Relaxed point defects in SbAsSr3 (Pnma)

Each is one defect in a periodic cell, named by the atoms that it adds and removes. Nearby atoms may have rearranged, and its site needn't be the most stable one. Unless it was free, the lattice is the bulk crystal's, which may come from another functional.

One As vacancy (As11Sb12Sr36, charge +1), relaxed in r2SCAN+rVV10:
59
Lattice="-8.4246 0 7.8939 0 -11.2531 7.8939 8.4246 11.2531 7.8939" pbc="T T T"
Sr 0.409 -2.823 4.844
Sr 2.625 0.661 5.442
Sr 2.609 4.925 5.404
Sr -1.62 -6.383 6.424
Sr -1.633 0.59 6.377
Sr -3.746 -2.826 6.89
Sb 0.625 2.689 7.581
Sb 0.622 -8.493 7.791
As -4.211 -5.625 7.924
As -4.214 -0.002 7.892
As 4.212 5.626 7.893
Sb -0.622 -2.759 7.993
Sr -4.678 2.824 8.893
Sr 3.694 2.816 8.914
Sr 1.619 -4.868 9.362
Sr 1.628 -0.709 9.361
Sr -6.793 -0.595 9.41
Sr 1.659 6.439 9.421
Sr 5.796 10.589 10.346
Sr -2.6 -4.821 10.357
Sr -2.603 -0.646 10.369
Sr 5.814 6.327 10.382
Sr -0.49 2.816 10.758
Sr -0.41 -8.43 10.939
Sb 3.585 -2.834 11.647
Sb -4.925 -2.689 11.641
Sb 3.577 8.478 11.669
As -0.021 -5.586 11.833
As 0.015 0.015 11.819
As -0.001 5.625 11.84
Sb -3.496 -8.568 12.037
Sb -3.582 2.771 12.01
Sb 4.84 2.83 12.034
Sr 0.527 -2.789 12.877
Sr 0.487 8.435 12.923
Sr -5.823 -10.603 13.309
Sr -5.822 -6.435 13.321
Sr 2.6 0.729 13.317
Sr 2.585 4.885 13.35
Sr -1.602 -6.374 14.308
Sr -1.591 0.693 14.304
Sr 6.794 0.708 14.317
Sr -1.659 4.813 14.26
Sr -3.729 -2.811 14.75
Sr 4.729 -2.817 14.767
Sb 0.641 2.808 15.602
As -4.215 -5.628 15.757
As -4.187 0.012 15.787
As 4.188 -0.012 15.788
Sb -0.642 -2.81 15.972
Sb -0.627 8.561 16.098
Sr 3.727 2.81 16.825
Sr 1.59 -0.694 17.269
Sr 1.6 6.371 17.264
Sr -2.587 -4.886 18.225
Sr -2.601 -0.733 18.259
Sr -0.526 2.787 18.696
As 0.021 5.584 19.741
As -0.016 -0.018 19.755

One Sb vacancy (As12Sb11Sr36, charge +3), relaxed in r2SCAN+rVV10:
59
Lattice="-8.4246 0 7.8939 0 -11.2531 7.8939 8.4246 11.2531 7.8939" pbc="T T T"
As 0.062 0.035 3.965
Sr 0.489 -2.845 4.93
Sr 2.854 0.396 5.107
Sr 2.907 5.195 5.095
Sr -1.828 0.452 6.238
Sr -1.635 -6.318 6.392
Sr -3.816 -2.867 6.977
Sb 0.641 -8.4 7.709
As -4.213 -5.684 7.946
As -4.258 -0.015 7.935
As 4.01 0.022 7.884
As 4.047 5.666 7.873
Sb -0.676 -2.874 8.031
Sr 3.831 2.843 8.852
Sr -4.699 2.779 8.972
Sr 1.497 -5.109 9.254
Sr -6.882 -0.705 9.301
Sr 1.706 -1.107 9.511
Sr 1.726 6.753 9.522
Sr -2.52 -0.757 10.298
Sr 5.874 10.534 10.282
Sr -2.555 -4.913 10.351
Sr 5.775 6.352 10.396
Sr -0.515 -8.47 10.78
Sr -0.361 2.81 11.544
Sb 3.641 -2.905 11.665
Sb -4.795 -2.805 11.666
Sb 3.626 8.594 11.736
As 0.051 -0.116 11.81
As 0.053 5.733 11.812
As 0.071 -5.721 11.905
Sb 4.814 2.861 11.953
Sb -3.544 -8.475 12.09
Sb -3.498 2.776 12.085
Sr 0.526 -2.888 12.938
Sr 0.476 8.547 12.884
Sr -5.863 -10.529 13.322
Sr -5.884 -6.418 13.326
Sr 2.644 0.689 13.292
Sr 2.628 4.96 13.345
Sr -1.812 -6.306 14.157
Sr 6.759 0.872 14.237
Sr -1.655 0.524 14.339
Sr -1.591 5.102 14.392
Sr -3.814 -2.843 14.839
Sr 4.716 -2.743 14.782
Sb 0.57 2.766 15.407
As -4.236 -5.673 15.806
As 4.224 0.054 15.776
Sb -0.713 -2.7 15.992
Sb -0.66 8.363 15.995
Sr 3.652 2.816 16.862
Sr 1.567 -0.557 17.216
Sr 1.658 6.403 17.32
Sr -2.501 -4.877 18.166
Sr -2.642 -0.671 18.26
Sr -0.538 2.849 18.599
As -0.03 0.079 19.705
As -0.01 5.603 19.698

One Sb vacancy (As12Sb11Sr36, charge +1), relaxed in r2SCAN+rVV10:
59
Lattice="-8.4246 0 7.8939 0 -11.2531 7.8939 8.4246 11.2531 7.8939" pbc="T T T"
As 0.023 0.036 3.994
Sr 0.489 -2.82 4.958
Sr 2.784 0.499 5.194
Sr 2.805 5.142 5.181
Sr -1.627 -6.349 6.418
Sr -1.617 0.709 6.452
Sr -3.733 -2.847 6.872
Sb 0.663 -8.427 7.718
As -4.218 -5.646 7.923
As -4.23 -0.043 7.868
As 4.103 0.027 7.882
As 4.116 5.612 7.875
Sb -0.646 -2.872 8.072
Sr -4.597 2.795 8.869
Sr 3.579 2.821 8.883
Sr 1.541 -5.058 9.302
Sr -6.838 -0.692 9.34
Sr 1.688 -0.979 9.474
Sr 1.67 6.582 9.462
Sr -2.521 -0.744 10.274
Sr -2.602 -4.91 10.394
Sr 5.79 6.312 10.365
Sr 5.839 10.543 10.368
Sr -0.504 -8.447 10.812
Sr -0.498 2.809 10.783
Sb -4.835 -2.74 11.634
Sb 3.608 -2.904 11.679
Sb 3.576 8.49 11.658
As 0.037 -0.006 11.821
As 0.027 5.618 11.829
As 8.411 5.625 11.84
As 0.017 -5.667 11.899
Sb -3.536 2.807 12.033
Sb 4.81 2.812 11.965
Sb -3.56 -8.443 12.082
Sr 0.493 -2.823 12.902
Sr 0.48 8.451 12.891
Sr -5.828 -10.561 13.303
Sr -5.854 -6.385 13.329
Sr 2.589 4.885 13.346
Sr 2.579 0.763 13.356
Sr -1.639 0.704 14.287
Sr 6.791 0.764 14.308
Sr -1.622 4.909 14.303
Sr -1.62 -6.377 14.353
Sr -3.745 -2.809 14.772
Sr 4.708 -2.785 14.811
Sb 0.62 2.788 15.601
As -4.226 -5.609 15.765
As 4.214 0.032 15.804
Sb -0.683 -2.728 15.994
Sb -0.657 8.42 16.009
Sr 3.699 2.824 16.868
Sr 1.573 -0.607 17.256
Sr 1.612 6.364 17.285
Sr -2.525 -4.885 18.177
Sr -2.641 -0.672 18.271
Sr -0.525 2.819 18.709
As -0.033 0.007 19.751

One Sb vacancy (As12Sb11Sr36, charge -1, atomic moments summing to 0.4 μB), relaxed in r2SCAN+rVV10:
59
Lattice="-8.4246 0 7.8939 0 -11.2531 7.8939 8.4246 11.2531 7.8939" pbc="T T T"
As -0.026 -0.018 3.992
Sr 0.507 -2.816 4.986
Sr 2.677 0.651 5.289
Sr 2.681 4.991 5.282
Sr -1.62 -6.385 6.401
Sr -1.573 0.76 6.506
Sr -3.685 -2.841 6.82
Sb 0.674 -8.434 7.768
As -4.256 -0.082 7.832
As 4.13 0.025 7.894
As 4.146 5.615 7.878
Sb -0.637 -2.846 8.087
Sr -4.503 2.801 8.824
Sr 3.545 2.824 8.98
Sr 1.564 -5.018 9.338
Sr -6.83 -0.66 9.37
Sr 1.674 -0.901 9.49
Sr 1.652 6.466 9.472
Sr -2.564 -0.677 10.289
Sr 5.827 6.326 10.333
Sr -2.615 -4.887 10.367
Sr 5.821 10.556 10.36
Sr -0.441 2.82 10.681
Sr -0.452 -8.437 10.916
Sb 3.572 -2.885 11.648
Sb -4.855 -2.732 11.617
Sb 3.572 8.45 11.623
As -8.417 -5.621 11.833
As -0.024 -0.027 11.849
As -0.04 -5.593 11.886
As -0.048 5.661 11.87
Sb -3.579 -8.453 12.047
Sb -3.533 2.815 12.019
Sb 4.947 2.801 12.058
Sr 0.489 -2.807 12.928
Sr 0.496 8.438 12.915
Sr -5.827 -10.562 13.303
Sr -5.84 -6.377 13.324
Sr 2.562 0.795 13.287
Sr 2.571 4.841 13.255
Sr -1.67 0.753 14.27
Sr 6.806 0.762 14.307
Sr -1.665 4.848 14.278
Sr -1.57 -6.422 14.399
Sr -3.702 -2.795 14.731
Sr 4.719 -2.812 14.75
Sb 0.632 2.791 15.594
As -4.245 -5.568 15.734
As 4.198 0.01 15.76
As 4.193 5.614 15.761
Sb -0.671 -2.773 16.028
Sb -0.664 8.463 16.026
Sr 3.712 2.819 16.82
Sr 1.593 -0.673 17.255
Sr 1.62 6.383 17.265
Sr -2.581 -4.933 18.205
Sr -2.621 -0.702 18.258
Sr -0.465 2.807 18.714
As -0.011 -0.017 19.748

One Sb vacancy (As12Sb11Sr36, charge +2, atomic moments summing to 0.2 μB), relaxed in r2SCAN+rVV10:
59
Lattice="-8.4246 0 7.8939 0 -11.2531 7.8939 8.4246 11.2531 7.8939" pbc="T T T"
As 0.039 0.039 3.988
Sr 0.482 -2.831 4.944
Sr 2.831 0.422 5.133
Sr 2.864 5.185 5.128
Sr -1.624 -6.328 6.418
Sr -1.683 0.625 6.388
Sr -3.761 -2.855 6.905
Sb 0.656 -8.416 7.719
As -4.214 -5.659 7.933
As -4.233 -0.034 7.897
As 4.058 0.027 7.878
As 4.076 5.623 7.872
Sb -0.652 -2.883 8.058
Sr -4.65 2.786 8.907
Sr 3.672 2.826 8.894
Sr 1.525 -5.086 9.287
Sr -6.867 -0.693 9.313
Sr 1.711 -1.063 9.501
Sr 1.701 6.68 9.495
Sr -2.519 -0.782 10.279
Sr 5.851 10.544 10.34
Sr -2.584 -4.924 10.384
Sr 5.784 6.322 10.377
Sr -0.501 -8.454 10.798
Sr -0.494 2.806 10.964
Sb -4.824 -2.771 11.646
Sb 3.626 -2.904 11.68
Sb 3.586 8.535 11.683
As 0.044 -0.036 11.805
As 0.033 5.644 11.806
As 8.413 5.615 11.831
As 0.041 -5.686 11.916
Sb 4.811 2.844 11.964
Sb -3.537 -8.458 12.1
Sb -3.529 2.788 12.051
Sr 0.51 -2.839 12.926
Sr 0.463 8.484 12.882
Sr -5.835 -10.558 13.308
Sr -5.865 -6.404 13.329
Sr 2.587 0.77 13.345
Sr 2.59 4.905 13.354
Sr -1.689 -6.379 14.288
Sr -1.637 0.658 14.305
Sr 6.772 0.822 14.28
Sr -1.608 4.961 14.332
Sr -3.759 -2.825 14.791
Sr 4.708 -2.766 14.809
Sb 0.61 2.78 15.555
As -4.222 -5.636 15.78
As 4.218 0.046 15.794
Sb -0.69 -2.706 15.998
Sb -0.665 8.387 16.003
Sr 3.688 2.826 16.88
Sr 1.567 -0.57 17.244
Sr 1.624 6.371 17.297
Sr -2.516 -4.851 18.164
Sr -2.641 -0.661 18.264
Sr -0.532 2.833 18.674
As -0.036 0.037 19.742

One Sr vacancy (As12Sb12Sr35, charge -1, atomic moments summing to 0.4 μB), relaxed in r2SCAN+rVV10:
59
Lattice="-8.4246 0 7.8939 0 -11.2531 7.8939 8.4246 11.2531 7.8939" pbc="T T T"
As -0.016 -5.55 3.917
As -0.096 -0.037 3.929
Sr 0.641 -2.71 5.023
Sr 2.443 4.32 5.598
Sr -1.563 -6.327 6.394
Sr -1.548 0.767 6.425
Sr -3.665 -2.815 6.836
Sb 0.671 -8.443 7.69
As 4.175 0.108 7.841
As -4.192 -0.014 7.887
As 4.133 5.589 7.859
Sb 0.436 2.944 7.987
Sb -0.608 -2.875 8.108
Sr -4.615 2.839 8.876
Sr 3.633 2.822 9.002
Sr 1.558 -0.642 9.287
Sr 1.52 6.295 9.335
Sr 1.663 -4.899 9.438
Sr -6.783 -0.705 9.463
Sr -2.512 -5.041 10.313
Sr 5.81 6.37 10.317
Sr -2.616 -0.8 10.369
Sr 5.793 10.483 10.363
Sr -0.505 -8.519 10.786
Sr -0.377 2.796 11.079
Sb -4.777 -3.069 11.571
Sb 3.608 -2.611 11.572
Sb 3.523 8.377 11.634
As 0.092 -5.74 11.888
As -0.027 -0.107 11.856
As -0.028 5.701 11.887
Sb -3.599 -8.404 11.992
Sb 4.856 2.806 12.049
Sb -3.442 2.936 12.003
Sr 0.567 -2.901 12.87
Sr 0.475 8.499 12.86
Sr -5.8 -6.244 13.253
Sr 2.619 0.623 13.271
Sr 2.619 4.964 13.291
Sr -5.832 -10.471 13.351
Sr -1.682 0.774 14.25
Sr -1.662 -6.279 14.31
Sr 6.813 0.698 14.308
Sr -1.632 4.958 14.345
Sr 4.669 -2.85 14.713
Sr -3.768 -2.725 14.709
Sb 0.632 2.813 15.528
As 4.245 5.612 15.737
As -4.246 -5.553 15.771
As 4.196 -0.038 15.773
Sb -0.684 -2.8 15.957
Sb -0.663 8.452 15.957
Sr 3.71 2.797 16.743
Sr 1.655 6.372 17.248
Sr 1.608 -0.746 17.258
Sr -2.556 -0.622 18.169
Sr -2.626 -4.887 18.261
Sr -0.481 2.869 18.685
As 0.022 0.059 19.714

One interstitial As atom (As13Sb12Sr36, charge -3), relaxed in r2SCAN+rVV10:
61
Lattice="-8.4246 0 7.8939 0 -11.2531 7.8939 8.4246 11.2531 7.8939" pbc="T T T"
As 2.154 2.799 2.946
As -0.244 -0.098 4.046
Sr 0.498 -2.777 5.022
Sr 2.572 0.816 5.207
Sr 2.565 4.714 5.214
Sr -1.68 -6.273 6.352
Sr -1.647 0.779 6.46
Sr -3.672 -2.818 6.774
Sb 0.519 -8.429 7.371
Sb 0.544 2.929 7.732
As -4.204 -0.078 7.832
As 4.132 -0.075 7.809
As 4.201 5.561 7.789
Sb -0.638 -3.086 8.088
Sr 3.676 2.731 8.782
Sr -4.33 2.822 8.757
Sr 1.598 6.244 9.311
Sr 1.478 -5.592 9.39
Sr 1.726 -1.158 9.402
Sr -6.869 -0.127 9.441
Sr -2.566 -0.641 10.346
Sr 5.757 6.246 10.3
Sr -2.672 -4.779 10.363
Sr 5.773 10.425 10.359
Sr -0.717 -8.437 10.91
Sr -0.212 2.73 10.943
Sb -4.906 -2.625 11.59
Sb 3.518 8.319 11.578
Sb 3.728 -2.807 11.745
As 8.375 5.735 11.744
As 0.119 -0.177 11.785
As 0.033 5.628 11.849
As -0.222 -5.494 11.917
Sb 4.791 2.848 11.923
Sb -3.763 -8.407 12.111
Sb -3.11 2.7 12.198
Sr 0.456 8.424 12.821
Sr 0.646 -2.885 12.955
Sr 2.667 0.638 13.274
Sr 2.588 4.916 13.322
Sr -5.935 -10.545 13.362
Sr -5.95 -6.303 13.353
Sr -1.596 0.615 14.23
Sr 6.769 0.645 14.246
Sr -1.598 4.735 14.261
Sr -1.661 -6.23 14.369
Sr -3.667 -2.806 14.626
Sr 4.752 -2.849 14.84
Sb 0.621 2.64 15.634
As -4.273 -5.503 15.762
As 4.194 0.019 15.804
As 4.125 5.659 15.799
Sb -0.59 8.719 15.945
Sb -0.641 -2.855 16.001
Sr 3.658 2.844 16.845
Sr 1.586 -0.707 17.225
Sr 1.634 6.7 17.303
Sr -2.572 -0.757 18.131
Sr -2.618 -5.018 18.292
Sr -0.426 2.825 18.835
As -0.037 -0.054 19.666

One interstitial As atom (As13Sb12Sr36, charge -2, atomic moments summing to 0.2 μB), loosely relaxed in r2SCAN+rVV10:
61
Lattice="-8.4246 0 7.8939 0 -11.2531 7.8939 8.4246 11.2531 7.8939" pbc="T T T"
As 2.61 2.814 3.158
As -0.195 -0.135 4.078
Sr 0.533 -2.831 5.081
Sr 2.519 0.745 5.407
Sr 2.535 4.876 5.39
Sr -1.654 -6.344 6.403
Sr -1.626 0.785 6.529
Sr -3.652 -2.86 6.755
Sb 0.835 2.857 7.532
Sb 0.567 -8.461 7.626
As -4.269 -0.162 7.789
As 4.246 5.636 7.868
Sb -0.643 -2.988 8.161
Sr -4.445 2.794 8.478
Sr 3.818 2.764 8.796
Sr 1.625 6.267 9.333
Sr 1.696 -0.984 9.401
Sr 1.571 -5.313 9.45
Sr -6.813 -0.356 9.481
Sr -2.604 -0.647 10.282
Sr 5.815 6.397 10.316
Sr -2.654 -4.839 10.368
Sr 5.755 10.568 10.386
Sr -0.482 2.767 10.518
Sr -0.424 -8.455 11.014
Sb -4.9 -2.654 11.575
Sb 3.492 8.407 11.575
Sb 3.612 -2.951 11.686
As 0.032 -0.007 11.77
As -0.018 5.548 11.794
As 8.39 5.669 11.784
As -0.202 -5.529 11.948
Sb 4.802 2.837 11.996
Sb -3.654 -8.491 12.099
Sb -3.363 2.76 12.119
Sr 0.417 8.395 12.789
Sr 0.518 -2.809 12.861
Sr -5.905 -10.655 13.296
Sr -5.917 -6.371 13.286
Sr 2.56 0.766 13.309
Sr 2.55 4.894 13.31
Sr -1.624 0.62 14.264
Sr 6.777 0.669 14.291
Sr -1.615 4.893 14.286
Sr -1.625 -6.362 14.442
Sr -3.657 -2.821 14.607
Sr 4.687 -2.798 14.801
Sb 0.568 2.728 15.595
As -4.328 -5.491 15.658
As -4.222 -0.1 15.764
As 4.155 0.041 15.779
As 4.135 5.634 15.788
Sb -0.642 8.626 15.937
Sb -0.63 -2.867 15.979
Sr 3.641 2.844 16.858
Sr 1.573 -0.73 17.239
Sr 1.626 6.625 17.293
Sr -2.68 -5.128 18.208
Sr -2.601 -0.859 18.19
Sr -0.538 2.814 18.728
As -0.068 -0.029 19.679

One interstitial Sb atom (As12Sb13Sr36, charge +1), relaxed in r2SCAN+rVV10:
61
Lattice="-8.4246 0 7.8939 0 -11.2531 7.8939 8.4246 11.2531 7.8939" pbc="T T T"
As 0.216 0.222 4.154
Sr 0.554 -2.809 4.916
Sr 2.823 5.067 5.089
Sb 0.777 2.391 5.772
Sr -1.911 0.449 6.337
Sr -1.581 -6.261 6.438
Sr -3.821 -2.845 6.993
Sb 0.684 -8.401 7.726
As -4.354 -0.06 7.937
As 4.176 -0.06 7.903
As 4.031 5.621 7.868
As -4.168 -5.656 8.002
Sb -0.666 -2.79 7.963
Sb -0.167 2.326 8.422
Sr 3.366 2.755 8.709
Sr -4.508 2.816 8.844
Sr 1.638 -4.888 9.288
Sr 1.579 -0.793 9.419
Sr -6.86 -0.523 9.394
Sr 1.653 6.543 9.578
Sr -2.386 -0.487 10.24
Sr -2.499 -4.637 10.32
Sr 5.724 6.307 10.396
Sr 5.812 10.66 10.406
Sr -0.61 -8.275 10.744
Sb -4.805 -2.67 11.55
Sr -0.16 2.794 11.584
Sb 3.673 -2.986 11.673
As -0.013 -5.504 11.803
Sb 3.591 8.552 11.753
Sb 4.677 2.912 11.862
Sb -3.629 -8.649 12.049
As 0.071 -0.194 12.023
Sb -3.364 2.853 11.952
As 0.028 5.776 12.013
Sr -5.23 0.375 12.99
Sr 0.431 8.564 12.995
Sr 0.663 -2.894 13.092
Sr -5.85 -6.459 13.285
Sr -5.945 -10.55 13.379
Sr 2.669 0.697 13.354
Sr 2.631 5.002 13.424
Sr -1.653 -6.582 14.18
Sr 6.753 0.873 14.3
Sr -1.717 4.913 14.362
Sr -1.494 0.514 14.52
Sr -3.61 -2.875 14.705
Sr 4.724 -2.791 14.829
Sb 0.635 2.843 15.458
As -4.191 -5.627 15.68
As 4.223 0.037 15.828
Sb -0.62 -2.734 16.13
Sb -0.671 8.583 16.182
Sr 3.633 2.836 16.87
Sr 1.643 6.465 17.309
Sr 1.645 -0.659 17.369
Sr -2.467 -5.051 18.172
Sr -2.649 -0.796 18.279
Sr -0.637 2.842 18.578
As -0.094 0.09 19.742
As -0.004 5.611 19.695

One interstitial Sb atom (As12Sb13Sr36, charge +3), relaxed in r2SCAN+rVV10:
61
Lattice="-8.4246 0 7.8939 0 -11.2531 7.8939 8.4246 11.2531 7.8939" pbc="T T T"
As 0.193 0.502 4.188
Sr 0.479 -2.748 5.027
Sr 3.236 5.142 5.068
Sb 0.886 2.816 5.635
Sr -1.95 0.749 6.308
Sr -1.627 -6.308 6.444
Sr -3.742 -2.859 6.965
Sb 0.715 -8.438 7.659
As -4.307 -0.077 7.886
As 4.1 0.033 7.903
As 4.135 5.61 7.895
As -4.205 -5.661 8.042
Sb -0.629 -3.052 8.19
Sb -0.281 2.831 8.226
Sr -4.447 2.8 8.808
Sr 3.398 2.809 8.815
Sr 1.587 -5.199 9.369
Sr -6.831 -0.448 9.374
Sr 1.677 -1.014 9.479
Sr 1.63 6.474 9.5
Sr -2.398 -0.587 10.239
Sr -0.888 -8.435 10.426
Sr 5.717 6.316 10.437
Sr 5.786 10.566 10.397
Sr -2.663 -4.867 10.453
Sr -0.064 2.766 11.548
Sb 3.669 -3.004 11.648
Sb -4.83 -2.649 11.643
Sb 3.588 8.542 11.739
As 8.376 5.69 11.837
As 0.119 -0.237 11.942
Sb -3.248 2.753 11.886
Sb 4.706 2.862 11.901
As 0.062 5.765 12.013
Sb -3.674 -8.382 12.089
As 0.243 -6.157 12.078
Sr 0.613 -3.001 12.948
Sr -5.261 0.454 12.982
Sr 0.489 8.557 13.014
Sr -5.909 -10.537 13.296
Sr -5.956 -6.381 13.364
Sr 2.68 0.648 13.37
Sr 2.65 4.976 13.43
Sr -1.841 -6.202 14.296
Sr 6.762 0.828 14.266
Sr -1.559 0.474 14.394
Sr -1.567 4.913 14.446
Sr -3.814 -2.806 14.848
Sr 4.757 -2.783 14.852
Sb 0.618 2.69 15.431
As -4.321 -5.58 15.792
As 4.246 0.051 15.867
Sb -0.691 -2.854 15.952
Sb -0.642 8.644 16.201
Sr 3.534 2.824 16.892
Sr 1.567 -0.706 17.257
Sr 1.65 6.567 17.385
Sr -2.398 -5.06 18.149
Sr -2.654 -0.733 18.26
Sr -0.61 2.862 18.594
As -0.071 0.058 19.692

One interstitial Sb atom (As12Sb13Sr36, charge -1), relaxed in r2SCAN+rVV10:
61
Lattice="-8.4246 0 7.8939 0 -11.2531 7.8939 8.4246 11.2531 7.8939" pbc="T T T"
As -0.029 0.017 3.907
Sr 0.479 -2.793 4.914
Sr 2.667 0.529 5.284
Sr 2.713 5.031 5.301
Sr -1.622 -6.419 6.413
Sr -1.714 0.744 6.364
Sr -3.694 -2.786 6.916
Sb 1.018 2.807 7.218
Sb 0.569 -8.616 7.618
As -4.359 -0.048 7.797
As 4.146 -0.18 7.935
As -4.172 -5.618 7.955
Sb -0.624 -2.581 8.039
As 4.145 5.635 7.986
Sr 4.017 2.745 8.705
Sr -4.677 2.82 8.766
Sb -1.302 2.812 8.917
Sr 1.297 -0.132 9.169
Sr 1.332 5.784 9.21
Sr -6.908 -0.615 9.282
Sr 1.721 -4.51 9.433
Sr -2.508 -4.634 10.303
Sr -2.561 -0.342 10.28
Sr 5.805 10.623 10.396
Sr 5.726 6.344 10.451
Sr -0.479 -8.398 10.791
Sb -4.857 -2.601 11.522
As 0.001 -5.574 11.745
Sb 3.6 8.509 11.729
Sb 3.795 -3.136 11.882
Sr -0.347 2.814 11.919
Sb -3.615 -8.492 12.008
As 0.063 -0.164 11.984
Sb 4.77 2.888 11.976
As 0.051 5.767 11.969
Sb -3.622 2.762 12.078
Sr 0.649 -2.898 12.934
Sr 0.491 8.514 12.924
Sr -5.883 -10.614 13.221
Sr -5.943 -6.5 13.333
Sr 2.651 0.694 13.332
Sr 2.675 5.095 13.325
Sr -1.712 -6.408 14.215
Sr 6.7 0.675 14.197
Sr -1.567 0.397 14.484
Sr -1.606 5.263 14.462
Sr -3.725 -2.888 14.6
Sr 4.615 -2.8 14.997
Sb 0.52 2.85 15.431
As -4.381 -5.55 15.69
As 4.145 0.052 15.839
Sb -0.663 -3.017 15.953
Sb -0.702 8.421 16.03
Sr 3.585 2.846 16.843
Sr 1.642 -1.009 17.324
Sr 1.677 6.494 17.34
Sr -2.534 -5.322 18.184
Sr -2.64 -1.096 18.203
Sr -0.568 2.786 18.609
As -0.097 -0.025 19.596
As -0.023 5.599 19.704

One interstitial Sb atom (As12Sb13Sr36, charge -3), relaxed in r2SCAN+rVV10:
61
Lattice="-8.4246 0 7.8939 0 -11.2531 7.8939 8.4246 11.2531 7.8939" pbc="T T T"
As -0.154 -0.117 4.042
Sr 0.52 -2.83 5.018
Sr 2.543 0.717 5.436
Sr 2.544 4.91 5.404
Sr -1.679 -6.358 6.402
Sr -1.549 0.657 6.565
Sr -3.644 -2.905 6.763
Sb 0.541 -8.47 7.614
Sb 0.819 2.84 7.58
As -4.258 -0.208 7.726
As 4.199 5.69 7.891
As -4.268 -5.648 7.971
Sb -0.599 -2.948 8.093
Sr 3.867 2.773 8.738
Sr 1.6 -5.33 9.375
Sr 1.703 -0.997 9.421
Sr -6.811 -0.349 9.418
Sr 1.589 6.323 9.36
Sr -2.582 -4.67 10.325
Sr -2.738 -0.358 10.383
Sr 5.698 6.329 10.401
Sr 5.777 10.519 10.387
Sr -0.333 2.774 10.682
Sb -5.646 2.822 10.837
Sr -0.483 -8.446 11.04
Sb -4.909 -2.613 11.541
Sb 3.434 8.454 11.617
Sb 3.605 -3.131 11.661
As 0.061 -0.036 11.791
As -0.059 5.606 11.803
As 8.33 5.681 11.776
As -0.177 -5.531 11.9
Sb 4.74 2.978 11.971
Sb -3.581 -8.542 12.293
Sb -3.208 2.726 12.386
Sr 0.56 -2.817 12.827
Sr 0.35 8.408 12.829
Sr -5.91 -6.324 13.143
Sr -5.916 -10.755 13.176
Sr 2.543 0.886 13.376
Sr 2.501 4.95 13.392
Sr 6.733 0.709 14.282
Sr -1.604 4.961 14.349
Sr -1.569 -6.325 14.418
Sr -1.542 0.572 14.354
Sr -3.637 -2.809 14.563
Sr 4.661 -2.765 14.781
As -4.291 -5.487 15.556
Sb 0.582 2.792 15.589
As -4.209 -0.131 15.807
As 4.157 0.084 15.813
Sr -4.472 -8.483 15.852
Sb -0.582 -2.805 15.895
Sb -0.675 8.604 15.962
Sr 3.604 2.853 17.058
Sr 1.559 -0.68 17.264
Sr 1.588 6.593 17.293
Sr -2.595 -1.097 18.16
Sr -2.85 -5.478 18.29
Sr -0.536 2.795 18.744
As -0.179 -0.069 19.68

One interstitial Sb atom (As12Sb13Sr36, charge -2, atomic moments summing to 0.2 μB), relaxed in r2SCAN+rVV10:
61
Lattice="-8.4246 0 7.8939 0 -11.2531 7.8939 8.4246 11.2531 7.8939" pbc="T T T"
As -0.17 -0.121 4.064
Sr 0.527 -2.833 5.004
Sr 2.515 4.918 5.446
Sr 2.522 0.71 5.475
Sr -1.636 -6.344 6.406
Sr -1.549 0.623 6.611
Sr -3.617 -2.895 6.744
Sb 0.798 2.844 7.569
Sb 0.518 -8.475 7.713
As -4.275 -0.228 7.748
As -4.262 -5.612 7.932
As 4.213 5.674 7.923
Sb -0.576 -2.962 8.068
Sr 3.854 2.764 8.74
Sr 1.584 -5.312 9.388
Sr 1.696 -0.991 9.42
Sr -6.835 -0.345 9.429
Sr 1.588 6.297 9.366
Sr -2.566 -4.635 10.29
Sr -2.835 -0.242 10.442
Sr 5.723 6.341 10.409
Sr 5.774 10.558 10.377
Sr -0.428 2.768 10.647
Sb -5.552 2.82 10.854
Sr -0.474 -8.444 11.11
Sb -4.903 -2.623 11.559
Sb 3.443 8.455 11.597
Sb 3.604 -3.108 11.675
As 0.025 -0.009 11.774
As -0.095 5.576 11.789
As 8.383 5.656 11.754
As -0.208 -5.531 11.916
Sb 4.763 2.986 11.991
Sb -3.69 -8.591 12.181
Sb -3.267 2.733 12.583
Sr 0.538 -2.803 12.783
Sr 0.329 8.392 12.762
Sr -5.821 -6.219 13.112
Sr -5.901 -10.849 13.195
Sr 2.562 0.849 13.318
Sr 2.503 4.963 13.354
Sr 6.774 0.673 14.284
Sr -1.52 0.556 14.387
Sr -1.579 4.993 14.397
Sr -1.546 -6.25 14.49
Sr -3.622 -2.801 14.576
Sr 4.63 -2.789 14.805
As -4.296 -5.472 15.581
Sb 0.625 2.785 15.611
Sr -4.501 -8.488 15.789
As -4.2 -0.139 15.829
As 4.17 0.069 15.773
Sb -0.535 -2.807 15.868
Sb -0.67 8.611 15.915
Sr 3.689 2.862 16.911
Sr 1.586 -0.687 17.22
Sr 1.613 6.631 17.26
Sr -2.569 -1.148 18.138
Sr -2.964 -5.618 18.369
Sr -0.577 2.801 18.703
As -0.143 -0.041 19.638
